Relaxed structures: Ti5C4O

In Ti5C4O, every Ti atom was replaced by Sn or Hf. Each began in the structure of Ti5C4O, and the atoms and the lattice relaxed within its symmetry.

Ti5C4O (R-3m), relaxed in PBEsol (our DFT code):
{"group": "R-3m", "cell": {"a": 3.037, "c": 37.073}, "sites": [["C", "6c", 0, 0, 0.1009], ["C", "6c", 0, 0, 0.2999], ["O", "3b", 0, 0, 0.5], ["Ti", "3a", 0, 0, 0], ["Ti", "6c", 0, 0, 0.2028], ["Ti", "6c", 0, 0, 0.399]]}

Ti5C4O (R-3m), relaxed in SOGGA (VASP):
{"group": "R-3m", "cell": {"a": 3.032, "c": 37.0}, "sites": [["C", "6c", 0, 0, 0.1009], ["C", "6c", 0, 0, 0.3], ["O", "3b", 0, 0, 0.5], ["Ti", "3a", 0, 0, 0], ["Ti", "6c", 0, 0, 0.2028], ["Ti", "6c", 0, 0, 0.399]]}

Ti5C4O (R-3m), relaxed in r2SCAN+D3(BJ) (our DFT code):
{"group": "R-3m", "cell": {"a": 3.045, "c": 37.258}, "sites": [["C", "6c", 0, 0, 0.1011], ["C", "6c", 0, 0, 0.2999], ["O", "3b", 0, 0, 0.5], ["Ti", "3a", 0, 0, 0], ["Ti", "6c", 0, 0, 0.203], ["Ti", "6c", 0, 0, 0.3988]]}

Ti5C4O (R-3m), relaxed in HSE06 (our DFT code):
{"group": "R-3m", "cell": {"a": 3.041, "c": 37.258}, "sites": [["C", "6c", 0, 0, 0.1011], ["C", "6c", 0, 0, 0.2999], ["O", "3b", 0, 0, 0.5], ["Ti", "3a", 0, 0, 0], ["Ti", "6c", 0, 0, 0.2033], ["Ti", "6c", 0, 0, 0.3987]]}

Ti5C4O (R-3m), relaxed in HISS (our DFT code):
{"group": "R-3m", "cell": {"a": 3.029, "c": 37.201}, "sites": [["C", "6c", 0, 0, 0.1011], ["C", "6c", 0, 0, 0.2999], ["O", "3b", 0, 0, 0.5], ["Ti", "3a", 0, 0, 0], ["Ti", "6c", 0, 0, 0.2035], ["Ti", "6c", 0, 0, 0.3986]]}

Sn5C4O (R-3m), unstable to distortion according to a learned potential, relaxed in PBEsol (our DFT code):
{"group": "R-3m", "cell": {"a": 3.398, "c": 41.426}, "sites": [["C", "6c", 0, 0, 0.1024], ["C", "6c", 0, 0, 0.2994], ["O", "3b", 0, 0, 0.5], ["Sn", "3a", 0, 0, 0], ["Sn", "6c", 0, 0, 0.2036], ["Sn", "6c", 0, 0, 0.3981]]}

Sn5C4O (R-3m), unstable to distortion according to a learned potential, relaxed in SOGGA (VASP):
{"group": "R-3m", "cell": {"a": 3.385, "c": 41.263}, "sites": [["C", "6c", 0, 0, 0.1022], ["C", "6c", 0, 0, 0.2995], ["O", "3b", 0, 0, 0.5], ["Sn", "3a", 0, 0, 0], ["Sn", "6c", 0, 0, 0.2035], ["Sn", "6c", 0, 0, 0.3981]]}

Sn5C4O (R-3m), unstable to distortion according to a learned potential, relaxed in r2SCAN+D3(BJ) (our DFT code):
{"group": "R-3m", "cell": {"a": 3.395, "c": 41.415}, "sites": [["C", "6c", 0, 0, 0.1026], ["C", "6c", 0, 0, 0.2995], ["O", "3b", 0, 0, 0.5], ["Sn", "3a", 0, 0, 0], ["Sn", "6c", 0, 0, 0.2036], ["Sn", "6c", 0, 0, 0.3981]]}

Sn5C4O (R-3m), unstable to distortion according to a learned potential, relaxed in HSE06 (our DFT code):
{"group": "R-3m", "cell": {"a": 3.395, "c": 41.435}, "sites": [["C", "6c", 0, 0, 0.103], ["C", "6c", 0, 0, 0.2994], ["O", "3b", 0, 0, 0.5], ["Sn", "3a", 0, 0, 0], ["Sn", "6c", 0, 0, 0.2038], ["Sn", "6c", 0, 0, 0.3979]]}

Sn5C4O (R-3m), unstable to distortion according to a learned potential, relaxed in HISS (our DFT code):
{"group": "R-3m", "cell": {"a": 3.371, "c": 41.22}, "sites": [["C", "6c", 0, 0, 0.1035], ["C", "6c", 0, 0, 0.2994], ["O", "3b", 0, 0, 0.5], ["Sn", "3a", 0, 0, 0], ["Sn", "6c", 0, 0, 0.2039], ["Sn", "6c", 0, 0, 0.3978]]}

Hf5C4O (R-3m), relaxed in PBEsol (our DFT code):
{"group": "R-3m", "cell": {"a": 3.262, "c": 39.612}, "sites": [["C", "6c", 0, 0, 0.1018], ["C", "6c", 0, 0, 0.2997], ["Hf", "3a", 0, 0, 0], ["Hf", "6c", 0, 0, 0.2023], ["Hf", "6c", 0, 0, 0.3994], ["O", "3b", 0, 0, 0.5]]}

Hf5C4O (R-3m), relaxed in SOGGA (VASP):
{"group": "R-3m", "cell": {"a": 3.252, "c": 39.446}, "sites": [["C", "6c", 0, 0, 0.1019], ["C", "6c", 0, 0, 0.2996], ["Hf", "3a", 0, 0, 0], ["Hf", "6c", 0, 0, 0.2019], ["Hf", "6c", 0, 0, 0.3995], ["O", "3b", 0, 0, 0.5]]}

Hf5C4O (R-3m), relaxed in r2SCAN+D3(BJ) (our DFT code):
{"group": "R-3m", "cell": {"a": 3.271, "c": 39.814}, "sites": [["C", "6c", 0, 0, 0.102], ["C", "6c", 0, 0, 0.2996], ["Hf", "3a", 0, 0, 0], ["Hf", "6c", 0, 0, 0.2025], ["Hf", "6c", 0, 0, 0.3992], ["O", "3b", 0, 0, 0.5]]}

Hf5C4O (R-3m), relaxed in HSE06 (our DFT code):
{"group": "R-3m", "cell": {"a": 3.282, "c": 39.909}, "sites": [["C", "6c", 0, 0, 0.1021], ["C", "6c", 0, 0, 0.2996], ["Hf", "3a", 0, 0, 0], ["Hf", "6c", 0, 0, 0.2025], ["Hf", "6c", 0, 0, 0.3992], ["O", "3b", 0, 0, 0.5]]}

Hf5C4O (R-3m), relaxed in HISS (our DFT code):
{"group": "R-3m", "cell": {"a": 3.273, "c": 39.863}, "sites": [["C", "6c", 0, 0, 0.1021], ["C", "6c", 0, 0, 0.2996], ["Hf", "3a", 0, 0, 0], ["Hf", "6c", 0, 0, 0.2026], ["Hf", "6c", 0, 0, 0.3992], ["O", "3b", 0, 0, 0.5]]}

Hf5C4O (R-3m), held on the lattice of Ti5C4O, relaxed in r2SCAN (our DFT code):
{"group": "R-3m", "cell": {"a": 3.058, "c": 37.431}, "sites": [["C", "6c", 0, 0, 0.1018], ["C", "6c", 0, 0, 0.2996], ["Hf", "3a", 0, 0, 0], ["Hf", "6c", 0, 0, 0.2009], ["Hf", "6c", 0, 0, 0.4], ["O", "3b", 0, 0, 0.5]]}

Hf5C4O (R-3m), held on the lattice of Ti5C4O, relaxed in PBEsol (our DFT code):
{"group": "R-3m", "cell": {"a": 3.037, "c": 37.073}, "sites": [["C", "6c", 0, 0, 0.1016], ["C", "6c", 0, 0, 0.2996], ["Hf", "3a", 0, 0, 0], ["Hf", "6c", 0, 0, 0.2006], ["Hf", "6c", 0, 0, 0.4001], ["O", "3b", 0, 0, 0.5]]}

Hf5C4O (R-3m), held on the lattice of Ti5C4O, relaxed in SOGGA (VASP):
{"group": "R-3m", "cell": {"a": 3.032, "c": 36.999}, "sites": [["C", "6c", 0, 0, 0.1017], ["C", "6c", 0, 0, 0.2996], ["Hf", "3a", 0, 0, 0], ["Hf", "6c", 0, 0, 0.2004], ["Hf", "6c", 0, 0, 0.4003], ["O", "3b", 0, 0, 0.5]]}

Hf5C4O (R-3m), held on the lattice of Ti5C4O, relaxed in r2SCAN+D3(BJ) (our DFT code):
{"group": "R-3m", "cell": {"a": 3.045, "c": 37.254}, "sites": [["C", "6c", 0, 0, 0.1018], ["C", "6c", 0, 0, 0.2996], ["Hf", "3a", 0, 0, 0], ["Hf", "6c", 0, 0, 0.2008], ["Hf", "6c", 0, 0, 0.4], ["O", "3b", 0, 0, 0.5]]}

Hf5C4O (R-3m), held on the lattice of Ti5C4O, relaxed in HSE06 (our DFT code):
{"group": "R-3m", "cell": {"a": 3.041, "c": 37.259}, "sites": [["C", "6c", 0, 0, 0.1018], ["C", "6c", 0, 0, 0.2996], ["Hf", "3a", 0, 0, 0], ["Hf", "6c", 0, 0, 0.2007], ["Hf", "6c", 0, 0, 0.4001], ["O", "3b", 0, 0, 0.5]]}

Hf5C4O (R-3m), held on the lattice of Ti5C4O, relaxed in HISS (our DFT code):
{"group": "R-3m", "cell": {"a": 3.029, "c": 37.201}, "sites": [["C", "6c", 0, 0, 0.1019], ["C", "6c", 0, 0, 0.2995], ["Hf", "3a", 0, 0, 0], ["Hf", "6c", 0, 0, 0.2008], ["Hf", "6c", 0, 0, 0.4], ["O", "3b", 0, 0, 0.5]]}
